Relaxed surfaces of Ba2PtGe3 (P6/mmm)

Miller indices refer to the conventional cell with roughly a = 8.7 Å, c = 4.8 Å. A slab's termination, or an adsorbate's site, needn't be the most stable one. Unless it was free, the lattice is the bulk crystal's, which may come from another functional.

A (0001) slab with Ba4 beyond the crystal's formula (Ba12Ge12Pt4), relaxed in r2SCAN:
28
Lattice="8.6926 0 0 -4.3463 7.528 0 0 0 25.7618" pbc="T T F"
Ba 0 0 8.14
Ba 4.346 0 8.178
Ba -2.173 3.764 8.178
Ba 2.173 3.764 8.178
Ge 2.179 1.258 10.402
Ge 6.514 1.258 10.402
Ge 0 2.516 10.402
Pt 4.346 2.509 10.355
Pt 0 5.019 10.355
Ge 4.346 5.012 10.402
Ge -2.168 6.27 10.402
Ge 2.168 6.27 10.402
Ba 0 0 12.881
Ba 4.346 0 12.881
Ba -2.173 3.764 12.881
Ba 2.173 3.764 12.881
Ge 2.179 1.258 15.36
Ge 6.514 1.258 15.36
Ge 0 2.516 15.36
Pt 4.346 2.509 15.407
Pt 0 5.019 15.407
Ge 4.346 5.012 15.36
Ge -2.168 6.27 15.36
Ge 2.168 6.27 15.36
Ba 0 0 17.622
Ba 4.346 0 17.583
Ba -2.173 3.764 17.583
Ba 2.173 3.764 17.583

A (0001) slab with Ba12Ge6 beyond the crystal's formula (Ba24Ge24Pt6), relaxed in r2SCAN:
54
Lattice="8.6926 0 0 0 15.0561 0 0 0 25.7618" pbc="T T F"
Ba 4.346 7.537 8.148
Ba 0 0.004 8.163
Ba 0 7.501 8.184
Ba 2.172 11.3 8.191
Ba 6.521 11.3 8.191
Ba 4.346 0.034 8.287
Ba 2.21 3.734 8.287
Ba 6.483 3.734 8.287
Ge 2.164 1.232 10.431
Ge 6.529 1.232 10.431
Ge 0 2.474 10.4
Pt 0 5.014 10.367
Ge 4.346 5.069 10.41
Ge 2.173 6.306 10.397
Ge 6.52 6.306 10.397
Ge 2.16 8.799 10.409
Ge 6.532 8.799 10.409
Pt 0 10.028 10.373
Ge 4.346 10.047 10.403
Ge 0 12.515 10.427
Pt 4.346 12.551 10.41
Ge 2.149 13.781 10.417
Ge 6.544 13.781 10.417
Ba 0 0 12.881
Ba 4.346 0 12.881
Ba 2.171 3.777 12.869
Ba 6.522 3.777 12.869
Ba 0 7.528 12.881
Ba 4.346 7.528 12.881
Ba 2.171 11.279 12.893
Ba 6.522 11.279 12.893
Ge 2.149 1.275 15.345
Ge 6.544 1.275 15.345
Ge 0 2.541 15.334
Ge 2.164 13.824 15.331
Ge 6.529 13.824 15.331
Pt 4.346 2.505 15.352
Pt 0 5.028 15.389
Ge 4.346 5.009 15.359
Ge 2.16 6.257 15.353
Ge 6.532 6.257 15.353
Ge 2.173 8.75 15.364
Ge 6.52 8.75 15.364
Pt 0 10.042 15.395
Ge 4.346 9.987 15.352
Ge 0 12.582 15.362
Ba 2.21 11.322 17.475
Ba 6.483 11.322 17.475
Ba 4.346 15.022 17.475
Ba 2.172 3.756 17.57
Ba 6.521 3.756 17.57
Ba 4.346 7.519 17.614
Ba 0 7.555 17.578
Ba 0 15.052 17.599

A (0001) slab with Ba6 beyond the crystal's formula (Ba22Ge24Pt8), relaxed in r2SCAN:
54
Lattice="8.6926 0 0 0 15.0561 0 0 0 25.7618" pbc="T T F"
Ba 0 7.528 8.149
Ba 4.346 7.528 8.112
Ba 4.346 0 8.239
Ba 2.149 3.725 8.199
Ba 6.544 3.725 8.199
Ba 2.149 11.331 8.199
Ba 6.544 11.331 8.199
Pt 4.346 2.48 10.306
Pt 0 4.99 10.338
Pt 0 10.066 10.338
Pt 4.346 12.576 10.306
Ge 2.162 1.247 10.443
Ge 6.53 1.247 10.443
Ge 0 2.489 10.448
Ge 4.346 4.998 10.401
Ge 2.164 6.265 10.388
Ge 6.528 6.265 10.388
Ge 2.164 8.791 10.388
Ge 6.528 8.791 10.388
Ge 4.346 10.058 10.401
Ge 0 12.567 10.448
Ge 2.162 13.809 10.443
Ge 6.53 13.809 10.443
Ba 0 0 12.881
Ba 4.346 0 12.881
Ba 2.187 3.765 12.881
Ba 6.505 3.765 12.881
Ba 0 7.528 12.881
Ba 4.346 7.528 12.881
Ba 2.187 11.291 12.881
Ba 6.505 11.291 12.881
Ge 2.162 1.247 15.319
Ge 6.53 1.247 15.319
Ge 0 2.489 15.314
Ge 0 12.567 15.314
Ge 2.162 13.809 15.319
Ge 6.53 13.809 15.319
Pt 0 4.99 15.424
Ge 4.346 4.998 15.361
Ge 2.164 6.265 15.374
Ge 6.528 6.265 15.374
Ge 2.164 8.791 15.374
Ge 6.528 8.791 15.374
Pt 0 10.066 15.424
Ge 4.346 10.058 15.361
Pt 4.346 2.48 15.456
Pt 4.346 12.576 15.456
Ba 4.346 0 17.523
Ba 2.149 3.725 17.563
Ba 6.544 3.725 17.563
Ba 0 7.528 17.613
Ba 4.346 7.528 17.65
Ba 2.149 11.331 17.563
Ba 6.544 11.331 17.563

A (0001) slab with Ba10Ge6 beyond the crystal's formula (Ba22Ge24Pt6), relaxed in r2SCAN:
52
Lattice="8.6926 0 0 0 15.0561 0 0 0 25.7618" pbc="T T F"
Ba 0.026 0.043 8.188
Ba 0.016 7.378 8.233
Ba 4.323 7.489 8.183
Ba 2.175 11.302 8.196
Ba 6.524 11.304 8.152
Ba 4.318 0.214 8.392
Ba 6.428 3.736 8.408
Pt 0.018 10.01 10.314
Ge 0.085 2.534 10.365
Ge 2.163 6.203 10.387
Ge 6.478 6.314 10.424
Ge 2.161 8.747 10.432
Ge 6.542 8.809 10.402
Ge 4.346 10.057 10.35
Ge 8.686 12.5 10.406
Pt 4.331 12.577 10.373
Ge 2.137 13.805 10.428
Ge 6.534 13.783 10.355
Ge 6.598 1.249 10.468
Ge 2.172 1.272 10.493
Ge 4.315 5.025 10.462
Pt 8.633 5.028 10.452
Ba 0 0 12.881
Ba 4.346 0 12.881
Ba 2.186 3.768 12.886
Ba 6.537 3.79 12.908
Ba 0 7.528 12.881
Ba 4.346 7.528 12.881
Ba 2.156 11.266 12.854
Ba 6.507 11.288 12.876
Ge 6.556 1.251 15.334
Ge 6.532 6.309 15.33
Ge 2.215 8.742 15.338
Pt 0.059 10.028 15.31
Ge 4.377 10.031 15.3
Ge 2.095 13.807 15.294
Ge 6.521 13.784 15.268
Ge 2.158 1.273 15.407
Pt 4.361 2.479 15.389
Ge 0.006 2.556 15.355
Ge 4.346 4.999 15.412
Pt 8.675 5.047 15.448
Ge 2.151 6.247 15.36
Ge 6.529 8.854 15.375
Ge 8.607 12.523 15.397
Ba 2.265 11.32 17.353
Ba 4.374 14.842 17.37
Ba 8.677 7.678 17.529
Ba 2.168 3.752 17.61
Ba 6.518 3.754 17.566
Ba 4.37 7.567 17.579
Ba 8.667 15.013 17.574

A (0001) slab with Ba16Ge12 beyond the crystal's formula (Ba24Ge24Pt4), relaxed in r2SCAN:
52
Lattice="8.6926 0 0 0 15.0561 0 0 0 25.7618" pbc="T T F"
Ba 4.346 7.538 8.172
Ba 2.173 11.292 8.207
Ba 6.519 11.292 8.207
Ba 0 15.046 8.172
Ba 4.346 0.06 8.292
Ba 0 7.468 8.292
Ba 2.173 3.764 8.389
Ba 6.519 3.764 8.389
Ge 2.153 1.189 10.427
Ge 6.54 1.189 10.427
Ge 0 2.414 10.421
Ge 4.346 5.115 10.421
Ge 2.194 6.339 10.427
Ge 6.499 6.339 10.427
Ge 2.191 8.822 10.431
Ge 6.502 8.822 10.431
Pt 0 10.02 10.428
Ge 4.346 10.079 10.434
Ge 0 12.505 10.434
Pt 4.346 12.564 10.428
Ge 2.155 13.762 10.431
Ge 6.537 13.762 10.431
Ba 0 0 12.881
Ba 4.346 0 12.881
Ba 2.173 3.764 12.855
Ba 6.519 3.764 12.855
Ba 0 7.528 12.881
Ba 4.346 7.528 12.881
Ba 2.173 11.292 12.907
Ba 6.519 11.292 12.907
Ge 2.155 1.294 15.331
Ge 6.537 1.294 15.331
Pt 4.346 2.492 15.334
Ge 0 2.551 15.328
Pt 0 5.036 15.334
Ge 4.346 4.977 15.328
Ge 2.191 6.234 15.331
Ge 6.502 6.234 15.331
Ge 2.194 8.717 15.335
Ge 6.499 8.717 15.335
Ge 4.346 9.942 15.341
Ge 0 12.643 15.341
Ge 2.153 13.867 15.335
Ge 6.54 13.867 15.335
Ba 2.173 11.292 17.373
Ba 6.519 11.292 17.373
Ba 0 7.588 17.47
Ba 4.346 14.996 17.47
Ba 0 0.01 17.59
Ba 2.173 3.764 17.555
Ba 6.519 3.764 17.555
Ba 4.346 7.518 17.59

A (0001) slab with Ba12Ge12 beyond the crystal's formula (Ba28Ge36Pt8), relaxed in r2SCAN:
72
Lattice="8.6926 0 0 0 15.0561 0 0 0 30.7427" pbc="T T F"
Ba 2.173 11.292 8.141
Ba 6.519 11.292 8.141
Ba 0 0.136 8.242
Ba 4.346 7.392 8.242
Ba 4.346 0.839 8.592
Ba 0 6.689 8.592
Pt 0 9.972 10.234
Pt 4.346 12.612 10.234
Ge 2.173 8.78 10.333
Ge 6.52 8.78 10.333
Ge 2.173 13.804 10.333
Ge 6.519 13.804 10.333
Ge 4.346 10.115 10.371
Ge 0 12.469 10.371
Ge 0 2.531 10.497
Ge 4.346 4.997 10.497
Ge 2.049 1.216 10.631
Ge 6.643 1.216 10.631
Ge 2.297 6.312 10.631
Ge 6.396 6.312 10.631
Ba 2.173 3.764 12.834
Ba 6.519 3.764 12.834
Ba 2.173 11.292 12.836
Ba 6.519 11.292 12.836
Ba 0 7.567 12.89
Ba 4.346 7.602 12.924
Ba 0 14.982 12.924
Ba 4.346 15.017 12.89
Ge 2.212 1.284 15.358
Ge 6.481 1.284 15.358
Pt 4.346 2.503 15.354
Ge 0 2.57 15.361
Pt 0 5.025 15.354
Ge 4.346 4.958 15.361
Ge 2.135 6.244 15.358
Ge 6.558 6.244 15.358
Ge 2.135 8.812 15.385
Ge 6.558 8.812 15.385
Pt 0 10.031 15.389
Ge 4.346 10.098 15.382
Ge 0 12.486 15.382
Pt 4.346 12.553 15.389
Ge 2.212 13.772 15.385
Ge 6.481 13.772 15.385
Ba 0 0.074 17.818
Ba 4.346 7.454 17.818
Ba 4.346 0.039 17.853
Ba 2.173 3.764 17.907
Ba 6.519 3.764 17.907
Ba 0 7.489 17.853
Ba 2.173 11.292 17.909
Ba 6.519 11.292 17.909
Ge 2.297 8.744 20.112
Ge 6.396 8.744 20.112
Ge 2.049 13.84 20.112
Ge 6.643 13.84 20.112
Ge 4.346 10.059 20.246
Ge 0 12.525 20.246
Ge 2.173 1.252 20.409
Ge 6.519 1.252 20.409
Ge 0 2.587 20.371
Ge 4.346 4.941 20.371
Ge 2.173 6.276 20.409
Ge 6.52 6.276 20.409
Pt 4.346 2.444 20.509
Pt 0 5.084 20.509
Ba 0 8.368 22.151
Ba 4.346 14.217 22.151
Ba 4.346 7.664 22.5
Ba 0 14.92 22.5
Ba 2.173 3.764 22.601
Ba 6.519 3.764 22.601
